Relaxed point defects in Ga2InTe3 (C2/m)

Each is one defect in a periodic cell, named by the atoms that it adds and removes. Nearby atoms may have rearranged, and its site needn't be the most stable one. Unless it was free, the lattice is the bulk crystal's, which may come from another functional.

Cd in place of one In atom (CdGa16In7Te24, charge -1), relaxed in r2SCAN+rVV10:
48
Lattice="-2.855 -8.238 8.4565 2.855 -8.238 -8.4565 9.1007 2.0595 8.7028" pbc="T T T"
Te 6.357 -8.244 -2.76
Te 2.727 -10.315 -1.855
Te 2.721 -6.187 -1.866
In 7.508 -6.18 -1.209
Ga 4.27 -8.234 -1.142
Ga 4.248 -4.089 -1.141
Ga 1.17 -14.455 0.316
Ga 1.157 -10.319 0.347
Ga 1.16 -6.173 0.341
Ga 1.171 -2.035 0.331
In 4.461 -12.41 1.445
Ga 7.681 -10.299 1.38
In 4.45 -8.227 1.442
Ga 7.684 -6.179 1.378
In 4.457 -4.054 1.449
Te 1.657 -12.383 1.973
Te 1.65 -8.24 1.98
Te 1.652 -4.107 1.978
Te 1.608 0 1.986
Te 9.234 -8.23 2.106
Te 9.238 -4.108 2.083
Te 5.585 -10.299 2.98
Te 5.59 -6.165 2.983
Te 5.638 -2.088 3.058
Te 3.493 -12.355 5.704
Te 3.487 -8.244 5.676
Te 3.497 -4.13 5.702
Te -0.142 -10.292 6.575
Te -0.147 -6.207 6.557
Te 7.442 -14.42 6.697
Te 7.427 -10.285 6.693
Te 7.439 -6.177 6.697
Te 7.442 -2.053 6.699
In 4.65 -2.073 7.25
In 4.629 -10.274 7.259
In 4.634 -6.216 7.258
Ga 1.394 -4.164 7.312
Ga 1.452 -8.228 7.465
Ga 7.952 -12.344 8.333
Ga 7.941 -8.231 8.342
Ga 7.945 -4.111 8.337
Ga 7.953 0.006 8.351
Ga 4.802 -10.292 9.853
Ga 4.806 -6.183 9.851
Cd 1.591 -8.225 10.014
Te 6.389 -4.105 10.543
Te 6.385 -8.227 10.552
Te 2.79 -6.136 11.516
